Relaxed crystal structures

CsAsOF4 (P21/c), relaxed in r2SCAN+rVV10:
{"group": "P2_1/c", "cell": {"a": 5.066, "b": 6.368, "c": 14.022, "beta": 95.77}, "sites": [["Cs", "4e", 0.0982, 0.1228, 0.1577], ["As", "4e", 0.4605, 0.6122, 0.0777], ["O", "4e", 0.2904, 0.0872, 0.5038], ["F", "4e", 0.2069, 0.6218, 0.1549], ["F", "4e", 0.2981, 0.6781, 0.5136], ["F", "4e", 0.3606, 0.1956, 0.8527], ["F", "4e", 0.3854, 0.5772, 0.8411]]}

CsReO4 (Pnma), relaxed in r2SCAN+rVV10:
{"group": "Pnma", "cell": {"a": 5.474, "b": 6.066, "c": 13.984}, "sites": [["Cs", "4c", 0.0342, 0.75, 0.1272], ["Re", "4c", 0.0603, 0.25, 0.3805], ["O", "4c", 0.3699, 0.25, 0.4068], ["O", "4c", 0.8965, 0.25, 0.4861], ["O", "8d", -0.009, 0.017, 0.3148]]}

CsBO2 (R-3c), relaxed in r2SCAN+rVV10:
{"group": "R-3c", "cell": {"a": 13.693, "c": 8.077}, "sites": [["Cs", "18e", 0.5584, 0, 0.25], ["B", "18e", 0.8944, 0, 0.25], ["O", "18e", 0.7982, 0, 0.25], ["O", "18e", 0.1008, 0, 0.25]]}

CsVO3 (Pbcm), relaxed in r2SCAN+rVV10:
{"group": "Pbcm", "cell": {"a": 5.331, "b": 12.136, "c": 5.766}, "sites": [["Cs", "4d", 0.9209, 0.4028, 0.25], ["V", "4d", 0.4493, 0.1713, 0.25], ["O", "4d", 0.1435, 0.1547, 0.25], ["O", "4d", 0.5865, 0.0509, 0.25], ["O", "4c", 0.5452, 0.25, 0]]}

CsNbOF4 (P4), relaxed in r2SCAN+rVV10:
{"group": "P4", "cell": {"a": 5.72, "c": 4}, "sites": [["Cs", "1b", 0.5, 0.5, 0.5], ["Nb", "1a", 0, 0, 0.0568], ["O", "1a", 0, 0, 0.5023], ["F", "4d", 0.2899, 0.1671, -0.0043]]}

CsVOF4 (P4), relaxed in r2SCAN+rVV10:
{"group": "P4", "cell": {"a": 5.424, "c": 4.2}, "sites": [["Cs", "1b", 0.5, 0.5, 0.5], ["V", "1a", 0, 0, 0.0864], ["O", "1a", 0, 0, 0.4638], ["F", "4d", 0.2794, 0.1641, -0.0066]]}

CsNbO2F2 (Amm2), relaxed in r2SCAN+rVV10:
{"group": "Amm2", "cell": {"a": 6.574, "b": 5.549, "c": 5.575}, "sites": [["Cs", "2b", 0.5, 0, 0.51], ["Nb", "2a", 0, 0, 0.0404], ["O", "4d", 0, 0.2517, 0.254], ["F", "4c", 0.2997, 0, 0.0023]]}

CsNbO2F2 (P31m), relaxed in r2SCAN:
{"group": "P31m", "cell": {"a": 9.766, "c": 3.975}, "sites": [["Cs", "3c", 0.5749, 0, 0.5], ["Nb", "3c", 0.2175, 0, 0.0289], ["O", "3c", 0.8337, 0, -0.0164], ["O", "3c", 0.2337, 0, 0.4831], ["F", "6d", 0.4462, 0.1609, -0.024]]}

CsTaO2F2 (P-62m), relaxed in r2SCAN:
{"group": "P-62m", "cell": {"a": 9.822, "c": 3.882}, "sites": [["Cs", "3f", 0.426, 0, 0], ["Ta", "3g", 0.7829, 0, 0.5], ["O", "3f", 0.7636, 0, 0], ["O", "3g", 0.1652, 0, 0.5], ["F", "6k", 0.1621, 0.7167, 0.5]]}

Cs2TiO2F2 (Imm2), relaxed in r2SCAN+rVV10:
{"group": "Imm2", "cell": {"a": 3.773, "b": 14.595, "c": 4.706}, "sites": [["Cs", "4d", 0, 0.3489, 0], ["Ti", "2a", 0, 0, 0.0353], ["O", "2a", 0, 0, 0.399], ["O", "2b", 0, 0.5, 0.4458], ["F", "4d", 0, 0.1357, 0.9829]]}

CsTiOF3 (P31m), relaxed in r2SCAN:
{"group": "P31m", "cell": {"a": 9.644, "c": 3.873}, "sites": [["Cs", "3c", 0.5796, 0, 0.5], ["Ti", "3c", 0.2314, 0, 0.0374], ["F", "3c", 0.8349, 0, -0.0208], ["O", "3c", 0.2259, 0, 0.4772], ["F", "6d", 0.4442, 0.1644, -0.015]]}

CsNbO2F2 (P31m), relaxed in r2SCAN+rVV10:
{"group": "P31m", "cell": {"a": 9.645, "c": 3.953}, "sites": [["Cs", "3c", 0.5761, 0, 0.5], ["Nb", "3c", 0.2201, 0, 0.0288], ["O", "3c", 0.8321, 0, -0.0143], ["O", "3c", 0.2369, 0, 0.4874], ["F", "6d", 0.4512, 0.1637, -0.0203]]}

Cs2TiOF4 (P4mm), relaxed in r2SCAN:
{"group": "P4mm", "cell": {"a": 6.611, "c": 3.983}, "sites": [["Cs", "2c", 0.5, 0, 0.5], ["Ti", "1a", 0, 0, 0.0431], ["O", "1a", 0, 0, 0.4734], ["F", "4d", 0.2046, 0.2046, -0.0145]]}

Cs2TiOF4 (P4mm), relaxed in r2SCAN+rVV10:
{"group": "P4mm", "cell": {"a": 6.535, "c": 3.95}, "sites": [["Cs", "2c", 0.5, 0, 0.5], ["Ti", "1a", 0, 0, 0.0419], ["O", "1a", 0, 0, 0.4776], ["F", "4d", 0.2069, 0.2069, -0.0128]]}

Cs2TiOF4 (Pna21), relaxed in r2SCAN+rVV10:
{"group": "Pna2_1", "cell": {"a": 7.849, "b": 12.377, "c": 6.111}, "sites": [["Cs", "4a", 0.3405, 0.915, 0.7513], ["Cs", "4a", 0.0087, 0.2248, 0.75], ["Ti", "4a", 0.1733, 0.0716, 0.2744], ["O", "4a", 0.2968, 0.1228, 0.4709], ["F", "4a", -0.0033, -0.0018, -0.0374], ["F", "4a", 0.2956, 0.1179, 0.0217], ["F", "4a", 0.2776, 0.9312, 0.2415], ["F", "4a", 0.0126, 0.1844, 0.2342]]}

Cs2TiOF4 (P4/nmm), relaxed in r2SCAN+rVV10:
{"group": "P4/nmm", "origin": 2, "cell": {"a": 9.245, "c": 3.946}, "sites": [["Cs", "4e", 0, 0, 0.5], ["Ti", "2c", 0.25, 0.25, 0.0431], ["O", "2c", 0.25, 0.25, 0.4792], ["F", "8i", 0.25, 0.0431, -0.0111]]}
